Relaxed structures from a DFT study of a vacancy of S in free-standing monolayer 2H-WS2

They can include metastable forms and reference structures, such as a clean host or a free molecule. Learned potentials proposed many of the starting structures, and made any amorphous part.

A slab (S161W81), relaxed in r2SCAN+rVV10:
242
Lattice="28.5298 0 0 -14.2649 24.7075 0 0 0 19" pbc="T T F"
S 0 1.83 7.817
S 3.162 1.85 7.926
S 25.368 1.85 7.926
S -1.598 4.559 7.926
S 1.598 4.559 7.926
S -12.701 23.79 7.926
S 12.701 23.79 7.926
S 6.338 1.837 7.996
S 9.509 1.834 8.028
S 12.68 1.834 8.042
S 15.85 1.834 8.042
S 19.021 1.834 8.028
S 22.192 1.837 7.996
S 4.761 4.579 7.991
S 7.928 4.578 8.025
S 11.096 4.578 8.044
S 17.434 4.578 8.044
S 20.602 4.578 8.025
S 23.769 4.579 7.991
S -3.175 7.316 7.996
S 0 7.324 7.974
S 3.175 7.316 7.996
S 6.343 7.322 8.025
S 9.512 7.322 8.045
S 19.018 7.322 8.045
S 22.186 7.322 8.025
S -4.758 10.063 8.028
S -1.588 10.067 8.011
S 1.588 10.067 8.011
S 4.758 10.064 8.028
S 7.928 10.066 8.044
S 20.602 10.066 8.044
S -6.343 12.81 8.042
S -3.172 12.811 8.032
S 0 12.812 8.027
S 3.172 12.811 8.032
S 6.343 12.81 8.042
S -7.928 15.555 8.042
S -4.757 15.555 8.039
S -1.586 15.557 8.036
S 1.586 15.556 8.036
S 4.757 15.555 8.039
S 7.928 15.555 8.042
S 11.097 15.554 8.044
S 14.265 15.554 8.045
S 17.433 15.554 8.044
S -9.514 18.301 8.028
S -6.342 18.3 8.032
S -3.171 18.301 8.036
S 0 18.302 8.037
S 3.171 18.301 8.036
S 6.342 18.3 8.032
S 9.514 18.3 8.028
S 12.681 18.298 8.025
S 15.849 18.298 8.025
S -11.102 21.046 7.997
S -7.926 21.045 8.012
S -4.754 21.047 8.027
S -1.585 21.048 8.036
S 1.585 21.048 8.036
S 4.754 21.047 8.027
S 7.926 21.045 8.012
S 11.102 21.046 7.997
S 14.265 21.041 7.991
S -9.507 23.791 7.974
S -6.338 23.794 8.011
S -3.169 23.795 8.032
S 0 23.795 8.039
S 3.169 23.795 8.032
S 6.338 23.794 8.012
S 9.507 23.791 7.974
S 14.265 4.578 8.05
S 12.681 7.322 8.055
S 15.849 7.322 8.055
S 11.096 10.066 8.055
S 14.265 10.066 8.059
S 17.433 10.066 8.055
S 9.512 12.81 8.051
S 12.681 12.81 8.055
S 15.849 12.81 8.055
S 19.018 12.81 8.05
W 0 0.085 9.435
W -1.512 2.703 9.435
W 1.512 2.703 9.435
W 3.136 0.02 9.494
W 25.394 0.02 9.494
W 4.726 2.745 9.538
W 23.804 2.745 9.538
W -3.155 5.466 9.538
W 0 5.452 9.494
W 3.155 5.466 9.538
W -12.694 21.987 9.539
W 12.694 21.987 9.539
W 6.323 0.006 9.554
W 9.501 0.002 9.586
W 12.677 0.001 9.6
W 15.853 0.001 9.6
W 19.029 0.002 9.586
W 22.207 0.006 9.554
W 7.909 2.744 9.579
W 11.088 2.745 9.601
W 14.265 2.745 9.608
W 17.442 2.745 9.601
W 20.621 2.744 9.579
W 6.329 5.484 9.577
W 9.503 5.488 9.601
W 12.678 5.489 9.613
W 15.852 5.489 9.613
W 19.027 5.488 9.601
W 22.201 5.484 9.576
W -4.745 8.223 9.579
W -1.582 8.218 9.554
W 1.582 8.218 9.554
W 4.746 8.223 9.579
W 7.919 8.231 9.601
W 11.092 8.234 9.615
W 14.265 8.235 9.62
W 17.438 8.234 9.615
W 20.611 8.231 9.601
W -6.336 10.976 9.601
W -3.167 10.972 9.586
W 0 10.971 9.577
W 3.167 10.972 9.586
W 6.336 10.976 9.601
W 9.507 10.98 9.614
W 12.679 10.982 9.62
W 15.851 10.982 9.62
W 19.022 10.98 9.613
W -7.925 13.727 9.608
W -4.754 13.723 9.6
W -1.585 13.721 9.594
W 1.585 13.721 9.594
W 4.754 13.723 9.6
W 7.925 13.727 9.608
W 11.095 13.729 9.614
W 14.265 13.73 9.615
W 17.435 13.729 9.613
W -9.513 16.478 9.601
W -6.342 16.474 9.6
W -3.171 16.471 9.599
W 0 16.47 9.599
W 3.171 16.471 9.599
W 6.342 16.474 9.6
W 9.513 16.478 9.601
W 12.681 16.479 9.601
W 15.849 16.479 9.601
W -11.101 19.232 9.58
W -7.931 19.224 9.586
W -4.759 19.22 9.594
W -1.586 19.218 9.599
W 1.586 19.218 9.599
W 4.759 19.22 9.594
W 7.931 19.224 9.586
W 11.101 19.232 9.58
W 14.265 19.23 9.577
W -9.524 21.974 9.554
W -6.349 21.967 9.577
W -3.174 21.964 9.594
W 0 21.963 9.599
W 3.174 21.964 9.594
W 6.349 21.967 9.578
W 9.524 21.974 9.555
S 3.06 1.83 11.05
S 6.296 1.829 11.12
S 22.234 1.829 11.12
S 25.469 1.83 11.05
S -1.53 4.481 11.05
S 1.53 4.481 11.05
S 4.722 4.557 11.116
S 7.903 4.567 11.148
S 20.627 4.567 11.148
S 23.807 4.557 11.116
S -3.147 7.283 11.12
S 0 7.265 11.092
S 3.147 7.283 11.12
S 6.321 7.306 11.148
S 22.209 7.306 11.148
S -1.579 10.038 11.133
S 1.579 10.038 11.133
S 0 12.795 11.15
S 12.683 18.325 11.149
S 15.847 18.325 11.149
S -11.116 21.086 11.12
S -7.946 21.067 11.133
S 7.946 21.067 11.134
S 11.116 21.086 11.12
S 14.265 21.085 11.117
S -9.558 23.82 11.093
S -6.368 23.801 11.133
S 6.368 23.801 11.133
S 9.558 23.82 11.093
S -12.734 23.888 11.05
S 12.734 23.888 11.05
S 9.488 1.829 11.151
S 12.673 1.828 11.165
S 15.857 1.828 11.165
S 19.042 1.829 11.151
S 11.084 4.57 11.168
S 14.265 4.571 11.174
S 17.446 4.571 11.168
S 9.498 7.314 11.169
S 12.676 7.317 11.179
S 15.854 7.317 11.179
S 19.032 7.314 11.169
S -4.743 10.048 11.15
S 4.743 10.048 11.151
S 7.915 10.059 11.168
S 11.09 10.064 11.179
S 14.265 10.066 11.183
S 17.44 10.064 11.179
S 20.615 10.059 11.168
S -6.335 12.807 11.165
S -3.166 12.799 11.155
S 3.166 12.799 11.155
S 6.335 12.807 11.165
S 9.506 12.813 11.174
S 12.679 12.817 11.179
S 15.851 12.817 11.179
S 19.023 12.813 11.174
S -7.926 15.563 11.165
S -4.756 15.556 11.162
S -1.585 15.551 11.159
S 1.585 15.551 11.159
S 4.755 15.556 11.162
S 7.926 15.563 11.165
S 11.096 15.568 11.168
S 14.265 15.57 11.169
S 17.434 15.568 11.168
S -9.519 18.321 11.151
S -6.348 18.312 11.155
S -3.174 18.304 11.159
S 0 18.302 11.161
S 3.175 18.304 11.159
S 6.348 18.312 11.155
S 9.519 18.321 11.151
S -1.589 21.05 11.159
S 1.59 21.05 11.159
S -4.768 21.055 11.15
S 4.769 21.055 11.15
S -3.183 23.795 11.155
S 0 23.793 11.162
S 3.183 23.795 11.155

A slab (S71W36, charge -1, net moment 1 μB), relaxed in rev-vdW-DF2:
107
Lattice="19.0394 0 0 -9.5197 16.4886 0 0 0 19" pbc="T T F"
S 0.009 1.84 7.831
S 3.201 1.838 7.909
S 15.859 1.843 7.931
S -1.593 4.55 7.949
S 1.604 4.596 7.912
S 7.945 15.568 7.939
S 6.357 1.835 7.985
S 9.523 1.835 8.005
S 12.692 1.836 7.993
S 4.775 4.589 7.978
S 7.943 4.585 8.009
S 11.111 4.583 8.015
S 14.28 4.581 7.999
S -3.175 7.318 8.002
S -0.003 7.325 7.979
S 3.181 7.335 7.986
S 6.355 7.335 8.01
S 9.526 7.333 8.023
S 12.695 7.329 8.022
S -4.765 10.074 8.018
S -1.593 10.072 8.004
S 1.585 10.075 7.997
S 4.765 10.078 8.007
S 7.938 10.081 8.017
S 11.107 10.08 8.023
S -6.357 12.83 8.003
S -3.179 12.82 8.003
S -0.005 12.82 8
S 3.169 12.818 7.996
S 6.352 12.825 7.996
S 9.52 12.828 8.003
S -7.965 15.585 7.953
S -4.761 15.569 7.976
S -1.587 15.57 7.996
S 1.579 15.57 7.994
S 4.742 15.562 7.966
W 1.571 2.728 9.415
W 3.149 0.03 9.512
W 15.87 0.005 9.512
W -0.056 0.108 9.478
W 17.501 2.645 9.469
W 4.749 2.747 9.536
W 0.012 5.455 9.513
W 3.167 5.484 9.537
W 6.338 0.003 9.559
W 9.517 -0.002 9.574
W 12.695 -0.002 9.56
W 7.93 2.747 9.576
W 11.114 2.744 9.582
W 14.3 2.738 9.557
W -3.155 5.469 9.558
W 6.346 5.496 9.574
W 9.524 5.496 9.592
W 12.703 5.49 9.588
W -4.751 8.237 9.591
W -1.583 8.23 9.569
W 1.585 8.233 9.561
W 4.757 8.242 9.578
W 7.935 8.249 9.593
W 11.111 8.248 9.599
W -6.348 11.005 9.591
W -3.174 10.991 9.584
W -0.002 10.987 9.575
W 3.171 10.99 9.575
W 6.347 11.002 9.584
W 9.519 11.007 9.59
W -1.592 13.74 9.574
W 1.584 13.739 9.571
W 4.76 13.744 9.561
W -7.947 13.773 9.561
W -4.769 13.75 9.569
W 7.936 13.767 9.561
S 3.084 1.847 11.074
S 6.318 1.833 11.134
S 12.719 1.824 11.142
S 15.95 1.804 11.102
S -1.53 4.461 11.077
S 1.557 4.485 11.07
S 4.74 4.568 11.124
S 14.309 4.559 11.144
S -3.151 7.295 11.149
S 0.005 7.276 11.117
S 3.16 7.301 11.135
S 1.584 10.061 11.145
S -3.182 12.833 11.15
S -0.002 12.823 11.147
S 3.176 12.828 11.143
S -6.362 12.861 11.15
S 6.353 12.853 11.144
S 9.517 12.863 11.147
S -4.799 15.602 11.117
S -1.6 15.577 11.143
S 1.592 15.573 11.142
S 4.781 15.586 11.118
S -8.001 15.685 11.081
S 7.952 15.666 11.102
S 9.518 1.828 11.151
S 7.926 4.575 11.156
S 11.115 4.572 11.163
S 6.339 7.324 11.156
S 9.52 7.329 11.169
S 12.704 7.322 11.167
S -4.757 10.078 11.162
S -1.583 10.062 11.15
S 4.756 10.077 11.153
S 7.931 10.089 11.164
S 11.107 10.09 11.168

A slab (S161W81, charge -1, net moment 1 μB), relaxed in r2SCAN+rVV10:
242
Lattice="28.5298 0 0 -14.2649 24.7075 0 0 0 19" pbc="T T F"
S 0.012 1.84 7.83
S 3.2 1.831 7.907
S 25.353 1.84 7.93
S -1.59 4.546 7.949
S 1.599 4.595 7.911
S 12.693 23.79 7.939
S 6.351 1.831 7.99
S 9.514 1.83 8.022
S 12.682 1.83 8.034
S 15.85 1.831 8.035
S 19.02 1.831 8.025
S 22.189 1.834 7.999
S 4.768 4.582 7.979
S 7.933 4.577 8.014
S 11.099 4.576 8.033
S 14.268 4.576 8.04
S 17.438 4.576 8.038
S 20.607 4.575 8.026
S 23.776 4.574 8.002
S -3.168 7.308 8.008
S -0.002 7.318 7.985
S 3.175 7.327 7.991
S 6.345 7.326 8.014
S 9.514 7.323 8.032
S 12.683 7.323 8.041
S 15.853 7.322 8.044
S 19.024 7.32 8.041
S 22.194 7.317 8.031
S -4.753 10.058 8.035
S -1.587 10.063 8.021
S 1.584 10.067 8.014
S 4.756 10.068 8.023
S 7.927 10.069 8.033
S 11.098 10.069 8.042
S 14.268 10.068 8.046
S 17.438 10.067 8.046
S 20.607 10.064 8.043
S -6.34 12.809 8.044
S -3.172 12.808 8.037
S -0.002 12.81 8.031
S 3.169 12.811 8.031
S 6.341 12.812 8.035
S 9.512 12.814 8.041
S 12.682 12.815 8.045
S 15.851 12.815 8.047
S 19.021 12.812 8.046
S -7.928 15.558 8.044
S -4.758 15.555 8.042
S -1.588 15.554 8.038
S 1.582 15.554 8.035
S 4.754 15.555 8.034
S 7.926 15.557 8.036
S 11.098 15.56 8.039
S 14.266 15.562 8.043
S 17.434 15.562 8.044
S -9.516 18.308 8.036
S -6.344 18.301 8.037
S -3.173 18.3 8.038
S -0.003 18.299 8.036
S 3.166 18.299 8.032
S 6.338 18.298 8.028
S 9.513 18.303 8.027
S 12.682 18.307 8.029
S 15.848 18.309 8.033
S -7.928 21.046 8.021
S -4.756 21.045 8.03
S -1.587 21.045 8.034
S 1.581 21.045 8.032
S 4.749 21.043 8.023
S 7.919 21.041 8.009
S 11.1 21.048 8.002
S -11.106 21.057 8.01
S 14.265 21.052 8.006
S -12.711 23.806 7.954
S -9.51 23.789 7.983
S -6.337 23.79 8.013
S -3.169 23.791 8.029
S -0.002 23.791 8.033
S 3.165 23.791 8.027
S 6.33 23.79 8.008
S 9.492 23.782 7.971
W 1.574 2.726 9.4
W 3.144 0.03 9.503
W 25.367 0.007 9.499
W -0.055 0.111 9.464
W 26.993 2.641 9.452
W 4.74 2.744 9.526
W 23.798 2.735 9.546
W 0.01 5.447 9.504
W -3.151 5.458 9.548
W 3.162 5.475 9.526
W 6.328 0.005 9.556
W 9.504 0 9.584
W 12.678 -0.001 9.595
W 15.85 -0.002 9.594
W 19.023 -0.002 9.582
W 22.196 -0.001 9.554
W 7.917 2.744 9.572
W 11.092 2.744 9.592
W 14.266 2.744 9.599
W 17.44 2.743 9.595
W 20.617 2.74 9.58
W 6.335 5.487 9.565
W 9.507 5.489 9.589
W 12.68 5.489 9.601
W 15.854 5.489 9.603
W 19.028 5.486 9.598
W 22.203 5.479 9.583
W -4.741 8.219 9.588
W -1.579 8.216 9.566
W 1.583 8.22 9.558
W 4.749 8.228 9.573
W 7.922 8.234 9.589
W 11.094 8.236 9.601
W 14.267 8.236 9.607
W 17.44 8.234 9.606
W 20.614 8.229 9.601
W -6.334 10.974 9.602
W -3.165 10.971 9.593
W 0 10.971 9.584
W 3.167 10.974 9.585
W 6.337 10.979 9.593
W 9.509 10.982 9.601
W 12.681 10.984 9.607
W 15.852 10.983 9.609
W 19.024 10.98 9.608
W -7.924 13.727 9.607
W -4.753 13.723 9.603
W -1.585 13.721 9.598
W 1.583 13.722 9.595
W 4.753 13.724 9.596
W 7.924 13.728 9.6
W 11.095 13.732 9.604
W 14.266 13.733 9.607
W 17.436 13.732 9.608
W -9.513 16.481 9.603
W -6.342 16.474 9.603
W -3.171 16.47 9.602
W -0.002 16.469 9.599
W 3.168 16.47 9.596
W 6.339 16.473 9.595
W 9.511 16.479 9.597
W 12.68 16.483 9.6
W 15.849 16.484 9.603
W -11.102 19.239 9.59
W -7.931 19.226 9.594
W -4.759 19.219 9.598
W -1.587 19.216 9.599
W 1.583 19.215 9.596
W 4.754 19.217 9.59
W 7.925 19.221 9.584
W 11.097 19.233 9.583
W 14.263 19.237 9.586
W -12.697 21.998 9.553
W -9.523 21.977 9.567
W -6.347 21.967 9.583
W -3.174 21.963 9.594
W -0.002 21.961 9.596
W 3.169 21.961 9.589
W 6.341 21.963 9.574
W 9.513 21.97 9.556
W 12.685 21.992 9.551
S 1.554 4.478 11.046
S 3.078 1.846 11.05
S 6.304 1.834 11.116
S 9.494 1.83 11.145
S 19.035 1.825 11.148
S 22.225 1.822 11.123
S 25.449 1.803 11.077
S -1.527 4.45 11.054
S 4.73 4.56 11.102
S 7.909 4.57 11.138
S 20.624 4.563 11.15
S 23.809 4.55 11.124
S -3.143 7.276 11.132
S 0.006 7.261 11.1
S 3.155 7.284 11.116
S 6.327 7.308 11.138
S -1.577 10.038 11.143
S 1.582 10.039 11.138
S 4.747 10.051 11.146
S 9.514 18.319 11.15
S -11.117 21.094 11.134
S -7.943 21.068 11.143
S 4.762 21.051 11.147
S 7.936 21.061 11.133
S 11.106 21.085 11.126
S 14.261 21.093 11.128
S -9.554 23.827 11.1
S -6.363 23.803 11.136
S 6.356 23.796 11.132
S 9.537 23.81 11.098
S -12.752 23.91 11.059
S 12.702 23.892 11.078
S 12.675 1.829 11.158
S 15.854 1.827 11.158
S 11.088 4.573 11.156
S 14.266 4.572 11.163
S 17.444 4.57 11.161
S 9.502 7.316 11.155
S 12.678 7.319 11.165
S 15.854 7.318 11.167
S 19.03 7.313 11.164
S 22.208 7.303 11.153
S -4.744 10.048 11.156
S 7.919 10.061 11.157
S 11.092 10.066 11.165
S 14.266 10.067 11.169
S 17.439 10.065 11.169
S 20.613 10.059 11.166
S -6.336 12.806 11.166
S -3.166 12.8 11.16
S 0.001 12.797 11.154
S 3.167 12.8 11.154
S 6.337 12.808 11.159
S 9.508 12.814 11.164
S 12.679 12.817 11.168
S 15.851 12.816 11.17
S 19.022 12.813 11.169
S -7.927 15.563 11.166
S -4.756 15.556 11.165
S -1.585 15.552 11.162
S 1.584 15.551 11.159
S 4.754 15.555 11.158
S 7.925 15.562 11.159
S 11.095 15.568 11.162
S 14.264 15.57 11.165
S 17.433 15.568 11.167
S -9.519 18.321 11.157
S -6.347 18.311 11.16
S -3.174 18.304 11.161
S -0.001 18.301 11.16
S 3.171 18.303 11.156
S 6.343 18.308 11.152
S 12.679 18.326 11.152
S 15.845 18.327 11.155
S -1.589 21.049 11.158
S 1.586 21.048 11.156
S -4.765 21.055 11.153
S -3.18 23.795 11.153
S -0.001 23.792 11.157
S 3.177 23.792 11.151
